Relaxed structures from a DFT study of interstitial H near the interface of monoclinic ZrO2(001) on amorphous SiO2

They can include metastable forms and reference structures, such as a clean host or a free molecule. Learned potentials proposed many of the starting structures, and made any amorphous part.

A periodic cell (HO178Si39Zr50, net moment 1 μB), relaxed in r2SCAN:
268
Lattice="11.5549 0 0 0.1303 11.6515 0 0 0 26.6745" pbc="T T T"
O 0.553 4.113 0.044
O 10.606 1.844 0.095
O 2.909 8.703 0.086
O 8.03 8.914 0.1
O 3.488 11.41 0.056
O 1.191 6.797 0.202
O 6.224 4.189 0.291
O 2.803 2.29 0.487
O 9.757 5.345 0.536
O 0.607 9.381 0.491
O 7.514 0.271 0.607
Zr 5.742 11.487 0.674
O 5.493 7.066 0.764
Zr 3.565 6.821 0.986
Zr 10.095 9.077 0.981
Zr 0.809 2.247 1.233
Zr 7.84 4.521 1.223
Zr 9.203 0.784 1.393
Zr 4.784 3.211 1.381
Zr 2.445 10.178 1.545
Zr 0.155 5.625 1.588
Zr 6.888 8.038 1.664
O 1.219 0.314 1.78
O 8.398 2.711 1.809
O 3.672 4.919 1.763
O 5.941 9.806 1.895
O 10.76 7.42 2.024
O 5.522 1.46 2.359
O 10.216 10.777 2.408
O 7.817 6.209 2.459
O 0.93 3.807 2.553
O 3.331 8.438 2.579
O 8.707 8.724 2.729
O 10.918 1.75 2.755
O 6.36 4.039 2.824
O 1.75 6.318 2.818
O 3.921 11.051 2.769
O 3.561 2.862 3.225
O 10.42 5.156 3.236
O 8.196 0.554 3.28
O 1.266 9.811 3.272
O 5.94 7.636 3.499
Zr 0.232 0.002 3.68
Zr 7.218 2.314 3.704
Zr 2.665 4.646 3.729
Zr 9.593 7.028 3.734
Zr 4.901 9.427 3.765
Zr 4.019 1.062 4.027
Zr 1.808 8.002 4.143
Zr 8.758 10.389 4.103
Zr 10.961 3.383 4.167
Zr 6.388 5.731 4.174
O 1.97 0.775 4.429
O 8.95 3.034 4.538
O 4.381 5.409 4.504
O 6.738 10.092 4.488
O 11.345 7.594 4.599
O 5.912 1.331 5.041
O 1.323 3.664 5.124
O 8.291 5.98 5.127
O 10.642 10.64 5.066
O 3.689 8.315 5.183
O 11.267 1.478 5.372
O 6.683 3.809 5.398
O 2.11 6.119 5.448
O 9.056 8.451 5.401
O 4.439 10.808 5.37
O 3.626 2.087 5.907
O 1.391 9.059 5.937
O 8.362 11.428 5.937
O 10.591 4.446 5.971
O 6.017 6.658 6.072
Zr 1.623 1.745 6.326
Zr 6.356 11.046 6.332
Zr 8.563 4.087 6.381
Zr 3.978 6.402 6.425
Zr 10.961 8.688 6.383
Zr 9.993 0.423 6.742
Zr 5.369 2.772 6.726
Zr 0.791 5.096 6.815
Zr 7.77 7.408 6.81
Zr 3.158 9.722 6.775
O 2.188 11.533 7.074
O 9.107 2.284 7.211
O 4.438 4.581 7.193
O 6.815 9.208 7.152
O 11.446 6.917 7.288
O 6.263 1.071 7.674
O 1.665 3.387 7.748
O 10.98 10.368 7.678
O 8.647 5.711 7.79
O 4.051 8.02 7.813
O 0.128 1.288 8.005
O 7.079 3.653 8.008
O 4.854 10.594 7.972
O 2.489 5.95 8.1
O 9.453 8.258 8.08
O 4.296 2.445 8.547
O 2.029 9.359 8.547
O 8.897 0.081 8.551
O 11.212 4.724 8.658
O 6.718 7.093 8.727
Zr 1.129 11.198 8.923
Zr 7.996 1.91 8.975
Zr 3.36 4.235 9.037
Zr 5.741 8.888 9.022
Zr 10.333 6.581 9.114
Zr 4.77 0.611 9.305
Zr 0.155 2.913 9.429
Zr 7.141 5.236 9.446
Zr 9.444 9.923 9.393
Zr 2.55 7.61 9.509
O 2.761 0.232 9.689
O 7.472 9.614 9.803
O 5.149 4.922 9.938
O 9.738 2.386 10.036
O 0.561 7.121 9.986
O 6.695 0.813 10.253
O 11.359 10.184 10.251
O 2.015 3.208 10.354
O 9.014 5.445 10.416
O 4.469 7.811 10.463
O 0.514 0.964 10.62
O 7.408 3.337 10.557
O 5.182 10.334 10.588
O 2.883 5.629 10.723
O 9.792 7.965 10.802
O 4.349 1.672 11.066
O 2.136 8.895 11.18
O 9.076 11.104 11.196
O 11.332 3.938 11.318
Zr 2.398 1.218 11.554
Zr 9.256 3.785 11.591
O 6.768 6.195 11.63
Zr 4.775 5.925 11.743
Zr 7.093 10.677 11.678
Zr 0.137 8.259 11.778
Zr 6.212 2.129 11.883
Zr 10.892 11.519 11.854
Zr 3.895 9.535 11.979
Zr 1.572 4.625 12.109
O 3 11.216 12.409
Zr 8.445 7.19 12.496
O 7.592 8.903 12.462
O 5.06 3.849 12.619
O 1.491 6.899 12.655
O 11.123 9.863 12.784
O 2.572 2.896 12.913
O 7.428 0.654 13.08
O 7.78 3.074 13.085
O 4.023 7.766 13.097
O 9.846 1.653 13.246
O 9.438 4.993 13.175
O 5.49 10.578 13.22
O 0.62 0.663 13.311
O 10.586 7.132 13.295
O 3.316 5.431 13.393
Si 4.031 3.074 13.621
O 4.777 1.55 13.669
O 0.463 4.804 13.733
Si 2.742 6.925 13.682
H 10.671 1.735 13.763
Si 8.289 1.767 13.877
Si 10.672 5.634 14.022
Si 5.038 0.031 14.348
O 1.591 9.882 14.369
O 8.166 7.018 14.492
Si 0.824 11.337 14.589
O 3.871 3.466 15.141
O 2.289 7.458 15.153
O 3.929 11.118 15.177
O 10.862 11.082 15.164
O 6.133 0.29 15.504
O 8.162 1.812 15.487
O 10.483 5.407 15.623
Si 1.615 8.852 15.642
O 9.045 9.191 15.712
O 1.502 0.357 15.844
Si 8.326 7.733 15.911
O 11.626 8.733 16.101
Si 10.439 9.855 16.15
Si 6.832 1.426 16.4
Si 2.916 11.181 16.414
O 5.922 2.758 16.618
Si 4.52 3.594 16.597
O 6.865 7.905 16.558
O 2.479 9.646 16.778
O 4.684 5.178 16.856
O 9.156 6.954 17.097
Si 10.368 5.887 17.16
O 3.423 2.981 17.605
O 0.206 6.574 17.616
O 10.323 10.458 17.629
O 3.43 0.308 17.661
O 4.629 7.754 17.735
O 7.168 0.787 17.842
Si 6.132 8.378 17.898
Si 4.226 6.202 18.03
O 6.343 9.972 17.98
O 10.125 4.729 18.312
O 2.656 6.086 18.308
Si 3.049 1.672 18.462
O 1.476 1.623 18.794
Si 7.038 11.162 18.834
Si 1.202 6.456 18.876
Si 10.102 10.72 19.195
O 5.061 5.701 19.32
O 6.695 7.771 19.305
O 8.496 10.79 19.465
O 10.739 0.432 19.594
O 1.274 7.852 19.665
O 3.982 1.737 19.762
Si 10.811 4.438 19.787
O 0.631 5.298 19.852
Si 0.356 1.48 19.961
O 10.797 9.525 20.046
O 5.95 11.455 19.992
O 11.166 2.898 20.073
Si 6.202 6.481 20.146
O 7.452 5.507 20.399
O 1.797 10.253 20.525
Si 0.703 9.042 20.569
Si 4.816 0.798 20.771
O 9.857 4.873 21.022
O 1.153 1.018 21.319
O 3.663 0.017 21.638
O 5.836 1.75 21.575
Si 8.383 5.032 21.631
O 5.518 6.865 21.574
Si 2.189 11.349 21.673
O 5.272 4.247 22.063
O 0.563 8.569 22.116
O 7.787 3.607 22.196
Si 6.278 3.031 22.431
Si 5.086 5.745 22.663
O 8.355 6.197 22.782
O 1.729 10.694 23.105
O 3.588 5.867 23.191
Si 0.763 9.41 23.482
O 6.092 2.51 23.96
O 6.055 5.884 23.954
O 10.885 9.888 24.032
Si 7.462 6.639 24.079
O 7.215 8.214 24.314
O 10.225 0.693 24.387
O 1.717 4.718 24.409
O 11.351 2.989 24.465
O 8.38 10.48 24.543
O 3.562 1.444 24.627
Si 3.232 5.196 24.632
O 1.36 8.46 24.644
O 10.79 5.51 24.807
Si 9.906 10.852 24.861
Si 4.833 2.448 24.953
O 4.157 3.908 24.999
Si 0.339 4.375 25.112
Si 11.203 1.608 25.25
Si 7.373 9.478 25.339
O 8.223 6.062 25.399
O 1.147 1.046 25.689
O 3.467 6.235 25.793
Si 9.783 6.246 25.835
O 6.034 10.262 25.758
Si 2.777 1.085 26.008
O 10.231 7.759 26.056
Si 1.408 8.28 26.245
O 5.267 1.845 26.41
O 10.061 10.851 26.479

A periodic cell (HO178Si39Zr50, charge -1), relaxed in r2SCAN:
268
Lattice="11.5549 0 0 0.1303 11.6515 0 0 0 26.6745" pbc="T T T"
O 0.562 4.139 0.045
O 10.61 1.865 0.091
O 2.912 8.732 0.098
O 8.03 8.927 0.095
O 3.497 11.436 0.059
O 1.198 6.822 0.209
O 6.227 4.218 0.294
O 2.806 2.317 0.489
O 9.758 5.367 0.533
O 0.607 9.408 0.504
O 7.517 0.282 0.613
Zr 5.745 11.505 0.676
O 5.486 7.088 0.776
Zr 3.557 6.843 1.002
Zr 10.092 9.101 0.987
Zr 0.811 2.273 1.237
Zr 7.841 4.544 1.23
Zr 9.206 0.809 1.399
Zr 4.791 3.234 1.391
Zr 0.158 5.652 1.595
Zr 2.45 10.207 1.559
Zr 6.883 8.061 1.67
O 1.226 0.345 1.781
O 8.393 2.729 1.795
O 3.674 4.938 1.761
O 5.935 9.83 1.891
O 10.758 7.446 2.019
O 5.524 1.479 2.362
O 10.217 10.801 2.407
O 7.817 6.234 2.46
O 0.932 3.832 2.553
O 3.332 8.464 2.587
O 10.917 1.777 2.747
O 8.705 8.751 2.727
O 6.361 4.062 2.827
O 1.758 6.347 2.811
O 3.923 11.079 2.777
O 3.569 2.889 3.234
O 10.432 5.192 3.238
O 8.208 0.587 3.29
O 1.269 9.845 3.275
O 5.943 7.666 3.504
Zr 0.232 0.034 3.685
Zr 7.22 2.343 3.715
Zr 2.668 4.676 3.736
Zr 9.596 7.06 3.741
Zr 4.9 9.457 3.779
Zr 4.024 1.089 4.043
Zr 8.753 10.413 4.113
Zr 10.962 3.411 4.171
Zr 6.39 5.759 4.184
Zr 1.812 8.033 4.156
O 1.973 0.802 4.434
O 8.945 3.102 4.499
O 4.385 5.44 4.5
O 6.731 10.129 4.481
O 11.346 7.635 4.591
O 5.92 1.36 5.051
O 1.331 3.702 5.122
O 8.295 6.013 5.126
O 10.643 10.676 5.066
O 3.691 8.355 5.189
O 11.265 1.512 5.36
O 6.679 3.84 5.409
O 2.12 6.164 5.433
O 9.056 8.483 5.399
O 4.439 10.847 5.376
O 3.633 2.112 5.922
O 1.389 9.102 5.936
O 8.36 11.415 5.948
O 10.589 4.46 5.967
O 6.02 6.685 6.071
Zr 1.62 1.77 6.337
Zr 6.35 11.075 6.348
Zr 8.561 4.118 6.386
Zr 3.98 6.44 6.43
Zr 10.958 8.726 6.395
Zr 9.992 0.451 6.741
Zr 5.372 2.8 6.75
Zr 0.793 5.141 6.812
Zr 7.78 7.434 6.823
Zr 3.143 9.772 6.796
O 9.017 2.264 7.105
O 6.798 9.228 7.14
O 2.192 11.582 7.096
O 4.445 4.61 7.191
O 11.454 6.963 7.262
O 6.259 1.091 7.691
O 1.678 3.415 7.745
O 10.98 10.4 7.691
O 8.646 5.735 7.785
O 4.042 8.059 7.81
O 0.118 1.327 7.984
O 7.089 3.682 8.036
O 4.849 10.632 7.984
O 2.494 5.985 8.08
O 9.454 8.286 8.083
O 8.903 0.128 8.554
O 4.314 2.479 8.583
O 11.256 4.796 8.604
O 2.025 9.414 8.555
O 6.705 7.111 8.718
Zr 7.987 1.932 8.948
Zr 3.373 4.279 9.045
Zr 5.732 8.915 9.007
Zr 1.093 11.248 8.977
Zr 10.345 6.614 9.136
Zr 4.755 0.643 9.358
Zr 0.203 2.978 9.401
Zr 9.483 9.961 9.426
Zr 7.169 5.285 9.482
Zr 2.521 7.654 9.511
O 2.748 0.272 9.736
O 9.721 2.63 9.752
O 7.474 9.614 9.783
O 5.152 4.929 9.958
O 0.559 7.189 9.976
O 6.67 0.894 10.311
O 11.352 10.238 10.28
O 2.073 3.231 10.358
O 9.013 5.551 10.423
O 4.48 7.828 10.457
O 0.476 1.042 10.613
O 7.408 3.379 10.618
O 5.209 10.344 10.581
O 2.879 5.69 10.697
O 9.802 8.035 10.812
O 4.396 1.653 11.16
O 11.385 4.141 11.184
O 2.142 8.931 11.169
O 9.018 11.114 11.169
Zr 2.325 1.225 11.618
Zr 9.354 3.689 11.598
O 6.759 6.193 11.606
Zr 4.764 6.002 11.721
Zr 7.122 10.546 11.688
Zr 0.135 8.377 11.817
Zr 6.236 2.237 11.887
Zr 10.645 0.058 12.025
Zr 3.902 9.551 11.973
H 10.315 2.112 12.096
Zr 1.58 4.676 12.087
Zr 8.517 7.101 12.43
O 7.614 8.843 12.435
O 3.072 11.242 12.41
O 5.12 3.82 12.711
O 1.499 6.968 12.69
O 11.131 9.924 12.833
O 2.579 2.938 12.895
O 8.07 2.785 13.006
O 7.02 0.648 13.061
O 9.396 5.022 13.125
O 4.059 7.784 13.08
O 5.49 10.504 13.182
O 0.745 0.637 13.268
O 3.345 5.466 13.349
O 10.583 7.126 13.268
O 9.528 0.549 13.654
Si 4.014 3.041 13.654
O 0.445 4.807 13.691
Si 2.774 6.955 13.679
O 4.682 1.513 13.763
Si 8.259 1.423 13.893
Si 10.65 5.621 13.985
Si 5.199 11.622 14.326
O 8.159 7.016 14.438
O 1.663 9.865 14.358
Si 0.928 11.355 14.581
O 3.804 3.523 15.143
O 2.397 7.462 15.178
O 4.029 10.91 15.171
O 11.107 11.051 15.393
O 6.101 0.206 15.548
O 8 1.814 15.461
O 10.456 5.375 15.582
Si 1.666 8.843 15.634
O 9.138 9.168 15.62
O 1.715 0.436 15.729
Si 8.354 7.748 15.842
O 0.128 8.609 16.062
Si 10.531 9.766 16.165
Si 6.748 1.398 16.411
Si 3.008 11.158 16.374
O 6.905 7.979 16.512
Si 4.438 3.587 16.606
O 5.796 2.7 16.651
O 2.446 9.679 16.806
O 4.652 5.162 16.885
O 9.151 6.947 17.046
Si 10.342 5.859 17.115
O 3.517 0.312 17.617
O 3.317 2.994 17.604
O 0.194 6.509 17.584
O 4.653 7.743 17.696
O 10.304 10.195 17.699
O 7.112 0.797 17.87
Si 6.149 8.382 17.859
Si 4.212 6.213 18.034
O 6.298 9.976 17.998
O 10.082 4.712 18.28
O 2.645 6.136 18.335
Si 3.032 1.639 18.422
O 1.463 1.505 18.748
Si 6.998 11.163 18.845
Si 1.162 6.434 18.862
Si 10.059 10.648 19.209
O 5.039 5.723 19.335
O 6.718 7.755 19.261
O 10.7 0.386 19.505
O 8.455 10.777 19.467
O 3.95 1.736 19.737
Si 10.786 4.398 19.738
O 1.154 7.827 19.663
O 0.611 5.25 19.82
Si 0.319 1.421 19.892
O 11.148 2.851 19.987
O 5.923 11.451 20.021
Si 6.208 6.492 20.129
O 10.729 9.535 20.185
O 7.447 5.503 20.383
O 1.768 10.205 20.53
Si 0.652 9.013 20.605
Si 4.774 0.806 20.761
O 9.845 4.819 20.992
O 1.085 0.978 21.276
O 3.612 0.025 21.62
O 5.775 1.77 21.576
Si 8.378 5.017 21.608
O 5.543 6.891 21.566
Si 2.145 11.333 21.651
O 5.263 4.276 22.064
O 7.767 3.599 22.177
O 0.573 8.529 22.153
Si 6.252 3.044 22.422
Si 5.096 5.779 22.658
O 8.366 6.187 22.758
O 1.701 10.7 23.097
O 3.602 5.912 23.196
Si 0.754 9.411 23.494
O 6.07 5.912 23.945
O 6.088 2.528 23.956
O 10.872 9.892 24.032
Si 7.484 6.655 24.058
O 7.245 8.234 24.295
O 10.241 0.708 24.383
O 1.73 4.743 24.408
O 11.366 3.01 24.466
O 8.379 10.511 24.545
O 3.564 1.474 24.632
Si 3.243 5.231 24.635
O 1.364 8.485 24.664
O 10.805 5.534 24.808
Si 9.908 10.871 24.861
Si 4.835 2.476 24.957
O 4.168 3.94 24.992
Si 0.352 4.398 25.113
Si 11.213 1.628 25.251
Si 7.378 9.494 25.334
O 8.241 6.08 25.378
O 1.154 1.063 25.689
O 3.471 6.264 25.8
Si 9.794 6.268 25.834
O 6.038 10.275 25.753
Si 2.783 1.111 26.015
O 10.238 7.782 26.056
Si 1.41 8.308 26.263
O 5.273 1.873 26.412
O 10.064 10.873 26.477

A periodic cell (HO178Si39Zr50, charge -1), relaxed in r2SCAN:
268
Lattice="11.5549 0 0 0.1303 11.6515 0 0 0 26.6745" pbc="T T T"
O 0.553 4.117 0.045
O 10.596 1.847 0.096
O 2.891 8.708 0.08
O 8.017 8.905 0.097
O 3.48 11.413 0.056
O 1.177 6.801 0.196
O 6.219 4.195 0.304
O 2.792 2.293 0.491
O 9.745 5.345 0.531
O 0.59 9.383 0.489
O 7.501 0.266 0.609
Zr 5.73 11.483 0.676
O 5.468 7.07 0.77
Zr 3.538 6.822 0.992
Zr 10.079 9.077 0.986
Zr 0.797 2.247 1.241
Zr 7.833 4.518 1.238
Zr 9.19 0.784 1.4
Zr 4.775 3.212 1.393
Zr 2.428 10.179 1.548
Zr 0.14 5.628 1.592
Zr 6.867 8.036 1.668
O 1.203 0.316 1.778
O 8.385 2.706 1.812
O 3.657 4.917 1.759
O 5.921 9.806 1.89
O 10.741 7.421 2.022
O 5.505 1.454 2.363
O 10.198 10.776 2.406
O 7.799 6.209 2.464
O 0.911 3.808 2.554
O 3.31 8.438 2.574
O 8.688 8.724 2.729
O 10.901 1.75 2.754
O 6.348 4.033 2.838
O 1.736 6.32 2.81
O 3.901 11.051 2.77
O 3.55 2.865 3.232
O 10.402 5.157 3.234
O 8.184 0.556 3.285
O 1.246 9.814 3.27
O 5.923 7.638 3.502
Zr 0.21 0.004 3.688
Zr 7.203 2.311 3.723
Zr 2.644 4.647 3.735
Zr 9.572 7.03 3.743
Zr 4.879 9.429 3.772
Zr 4 1.06 4.038
Zr 1.785 8.005 4.149
Zr 8.732 10.387 4.114
Zr 10.939 3.383 4.177
Zr 6.37 5.732 4.189
O 1.949 0.78 4.425
O 8.928 3.045 4.535
O 4.362 5.412 4.498
O 6.71 10.102 4.482
O 11.322 7.593 4.598
O 5.895 1.332 5.052
O 1.304 3.668 5.122
O 8.274 5.982 5.134
O 10.619 10.645 5.065
O 3.664 8.324 5.177
O 11.243 1.48 5.37
O 6.665 3.809 5.424
O 2.089 6.123 5.439
O 9.034 8.453 5.402
O 4.414 10.816 5.366
O 3.609 2.078 5.918
O 1.363 9.059 5.934
O 8.335 11.412 5.943
O 10.568 4.436 5.977
O 5.994 6.654 6.071
Zr 1.597 1.74 6.337
Zr 6.323 11.047 6.346
Zr 8.542 4.08 6.409
Zr 3.952 6.405 6.428
Zr 10.934 8.685 6.399
Zr 9.965 0.421 6.752
Zr 5.346 2.769 6.751
Zr 0.77 5.101 6.825
Zr 7.752 7.402 6.825
Zr 3.123 9.736 6.783
O 6.77 9.196 7.128
O 2.149 11.535 7.071
O 9.052 2.264 7.19
O 4.413 4.579 7.183
O 11.423 6.918 7.285
O 6.24 1.063 7.696
O 1.644 3.38 7.742
O 10.947 10.366 7.681
O 8.623 5.702 7.801
O 4.013 8.024 7.798
O 0.095 1.285 7.998
O 4.819 10.604 7.968
O 7.068 3.642 8.06
O 2.462 5.949 8.089
O 9.426 8.252 8.082
O 1.998 9.372 8.545
O 8.859 0.079 8.557
O 4.284 2.455 8.566
O 11.207 4.733 8.652
O 6.687 7.08 8.719
Zr 7.952 1.889 8.995
Zr 3.344 4.244 9.044
Zr 5.692 8.883 8.996
Zr 1.084 11.205 8.959
Zr 10.304 6.571 9.14
Zr 4.738 0.627 9.359
Zr 0.147 2.913 9.421
Zr 9.429 9.921 9.419
Zr 7.134 5.25 9.498
Zr 2.495 7.62 9.52
O 2.711 0.283 9.689
O 7.437 9.578 9.765
O 5.128 4.916 9.932
O 9.705 2.416 9.95
O 0.523 7.13 9.993
O 6.642 0.866 10.318
O 2.011 3.211 10.345
O 11.312 10.216 10.262
O 9.009 5.431 10.442
O 4.435 7.818 10.441
O 0.444 0.996 10.62
O 7.403 3.322 10.644
O 5.165 10.322 10.557
O 2.859 5.642 10.708
O 9.766 7.976 10.796
O 4.354 1.66 11.125
O 2.089 8.9 11.161
O 8.985 11.06 11.21
O 11.312 3.912 11.295
Zr 2.327 1.215 11.602
Zr 9.257 3.645 11.642
O 6.741 6.176 11.591
Zr 4.738 5.929 11.741
Zr 7.05 10.52 11.676
Zr 0.104 8.35 11.79
Zr 10.639 0.023 11.937
Zr 6.196 2.18 11.987
Zr 3.89 9.504 11.975
Zr 1.537 4.631 12.087
O 3.044 11.211 12.327
O 7.61 8.818 12.448
Zr 8.476 7.095 12.456
O 5.039 3.906 12.619
O 1.454 6.925 12.64
O 11.039 9.941 12.774
O 9.665 1.64 12.927
O 2.545 2.926 12.902
O 6.728 0.506 12.992
O 9.423 5.03 13.116
O 4.01 7.693 13.05
O 0.718 0.644 13.213
O 7.739 3.061 13.233
O 5.423 10.313 13.191
O 10.574 7.158 13.278
O 3.251 5.403 13.375
Si 3.992 3.127 13.633
O 4.78 1.663 13.682
O 0.437 4.818 13.706
Si 2.705 6.907 13.658
Si 10.658 5.656 13.991
Si 5.317 0.053 14.125
Si 8.859 2.345 14.213
O 1.62 9.877 14.276
O 8.178 6.998 14.471
Si 0.893 11.365 14.521
H 9.871 3.217 14.796
O 4.062 11.295 14.957
O 3.819 3.542 15.149
O 2.305 7.462 15.131
O 10.946 11.127 15.141
O 6.22 0.155 15.485
O 8.209 1.708 15.559
O 10.496 5.477 15.597
Si 1.723 8.909 15.593
O 9.178 9.155 15.633
O 1.612 0.366 15.75
Si 8.371 7.751 15.867
Si 10.521 9.896 16.116
O 0.215 8.841 16.172
Si 3.111 11.249 16.215
Si 6.845 1.333 16.361
O 5.897 2.665 16.531
O 6.917 7.99 16.512
Si 4.539 3.557 16.578
O 2.716 9.698 16.607
O 4.767 5.13 16.887
Si 10.373 5.917 17.142
O 9.149 6.966 17.093
O 3.553 0.34 17.531
O 3.442 2.99 17.619
O 0.205 6.606 17.611
O 10.287 10.499 17.586
O 4.673 7.706 17.696
O 7.118 0.767 17.86
Si 6.159 8.362 17.868
Si 4.248 6.168 18.017
O 6.319 9.951 18.026
O 10.141 4.74 18.281
O 2.665 6.078 18.259
Si 3.094 1.626 18.399
O 1.519 1.522 18.74
Si 1.222 6.463 18.849
Si 7.034 11.145 18.849
Si 10.105 10.722 19.159
O 6.729 7.718 19.262
O 5.026 5.698 19.355
O 8.505 10.778 19.465
O 10.748 0.426 19.583
O 3.991 1.667 19.729
Si 10.832 4.431 19.746
O 1.321 7.848 19.661
O 0.637 5.314 19.832
Si 0.393 1.457 19.906
O 11.234 2.895 19.99
O 10.825 9.514 19.981
Si 6.21 6.462 20.133
O 5.981 11.417 20.051
O 7.449 5.471 20.385
Si 0.719 9.041 20.542
O 1.813 10.251 20.518
Si 4.822 0.773 20.773
O 9.861 4.819 20.99
O 1.17 1.022 21.288
O 5.817 1.758 21.57
Si 8.392 5.005 21.61
O 5.553 6.869 21.572
O 3.667 0.011 21.659
Si 2.193 11.353 21.664
O 5.275 4.253 22.066
O 0.549 8.583 22.095
O 7.787 3.591 22.197
Si 6.272 3.029 22.43
Si 5.098 5.754 22.657
O 8.366 6.181 22.755
O 1.712 10.703 23.094
O 3.6 5.881 23.189
Si 0.747 9.418 23.466
O 6.067 5.889 23.948
O 6.086 2.507 23.96
O 10.867 9.895 24.017
Si 7.479 6.638 24.054
O 7.232 8.215 24.295
O 10.217 0.698 24.389
O 1.722 4.717 24.403
O 11.351 2.993 24.468
O 8.369 10.488 24.545
O 3.553 1.454 24.633
Si 3.235 5.206 24.628
O 1.34 8.47 24.635
O 10.8 5.516 24.808
Si 9.896 10.856 24.859
Si 4.828 2.454 24.956
O 4.162 3.918 24.994
Si 0.345 4.379 25.113
Si 11.196 1.613 25.254
Si 7.367 9.473 25.334
O 8.233 6.06 25.373
O 1.139 1.047 25.689
O 3.456 6.243 25.79
Si 9.784 6.248 25.831
O 6.026 10.254 25.754
Si 2.769 1.091 26.013
O 10.225 7.763 26.052
Si 1.39 8.285 26.239
O 5.26 1.852 26.413
O 10.051 10.851 26.476
